Relaxed surfaces of SbBiO4 (C2/c)

Miller indices refer to the conventional cell with roughly a = 12.0 Å, b = 4.9 Å, c = 5.5 Å, beta = 105.4°. A slab's termination, or an adsorbate's site, needn't be the most stable one. Unless it was free, the lattice is the bulk crystal's, which may come from another functional.

A (100) slab with H2O added as an adsorbate (Bi8H2O33Sb8), relaxed in r2SCAN with the first 26 atoms held:
51
Lattice="4.9169 5.5065 0 -4.9169 5.5065 0 0 0 26.1059" pbc="T T F"
Bi 1.047 1.485 6.618
Bi 1.047 6.992 6.618
O -3.033 5.082 7.065
O 1.884 5.082 7.065
O -2.015 7.734 7.167
O 2.902 7.734 7.167
O -0.17 0.51 8.232
O 0.322 3.05 8.244
O -0.17 6.016 8.232
O 0.322 8.557 8.244
Sb -1.277 2.035 8.945
Sb -3.635 4.719 8.862
Sb 1.282 4.719 8.862
Sb -1.277 7.541 8.945
O -2.189 3.623 9.656
O 2.728 3.623 9.656
O -2.67 6.308 9.662
O 2.247 6.308 9.662
O 0.44 4.452 10.623
O 0.44 9.959 10.623
O -0.498 1.741 10.731
O -0.498 7.247 10.731
Bi -1.159 5.328 11.751
Bi 3.758 5.328 11.751
Bi 1.159 2.572 11.855
Bi 1.159 8.078 11.855
O 0.494 0.66 12.872
O 0.484 6.173 12.896
O -0.431 3.458 12.989
O -0.436 8.961 12.984
O -2.71 4.309 13.945
O 2.641 7.141 13.944
O 2.195 4.308 13.96
O -2.267 7.133 13.959
Sb -1.285 3.197 14.743
Sb -3.649 5.874 14.661
Sb 1.278 5.889 14.683
Sb -1.283 8.715 14.748
O 0.148 1.882 15.361
O -0.295 4.84 15.404
O 0.134 7.401 15.395
O -0.3 10.347 15.373
O -2.897 5.706 16.436
O 2.038 5.729 16.443
O -1.861 2.872 16.559
O -1.907 8.361 16.557
Bi -1.056 6.443 17.015
Bi 3.913 6.474 17.051
H 1.471 3.063 17.468
H 0.029 3.54 17.507
O 0.663 3.032 18.03

A (100) slab with H2O added as an adsorbate (Bi8H2O33Sb8), relaxed in HSE06+D4 with the first 26 atoms held:
51
Lattice="4.9169 5.5065 0 -4.9169 5.5065 0 0 0 26.1059" pbc="T T F"
Bi 1.047 1.485 6.618
Bi 1.047 6.992 6.618
O -3.033 5.082 7.065
O 1.884 5.082 7.065
O -2.015 7.734 7.167
O 2.902 7.734 7.167
O -0.17 0.51 8.232
O 0.322 3.05 8.244
O -0.17 6.016 8.232
O 0.322 8.557 8.244
Sb -1.277 2.035 8.945
Sb -3.635 4.719 8.862
Sb 1.282 4.719 8.862
Sb -1.277 7.541 8.945
O -2.189 3.623 9.656
O 2.728 3.623 9.656
O -2.67 6.308 9.662
O 2.247 6.308 9.662
O 0.44 4.452 10.623
O 0.44 9.959 10.623
O -0.498 1.741 10.731
O -0.498 7.247 10.731
Bi -1.159 5.328 11.751
Bi 3.758 5.328 11.751
Bi 1.159 2.572 11.855
Bi 1.159 8.078 11.855
O 0.492 6.167 12.849
O 0.481 0.666 12.872
O -0.435 3.453 12.961
O -0.43 8.964 12.965
O -2.708 4.322 13.925
O 2.219 4.324 13.91
O 2.631 7.149 13.929
O -2.294 7.156 13.913
Sb -3.641 5.887 14.641
Sb 1.266 5.874 14.621
Sb -1.285 3.213 14.706
Sb -1.289 8.708 14.7
O 0.115 1.881 15.336
O -0.289 4.83 15.326
O 0.125 7.373 15.302
O -0.285 10.338 15.353
O -2.872 5.744 16.384
O 2.029 5.72 16.377
O -1.901 2.855 16.503
O -1.859 8.381 16.502
Bi 3.861 6.454 16.946
Bi -1.006 6.488 16.981
H 1.484 8.561 17.415
H 0.05 9.057 17.462
O 0.674 8.525 17.966
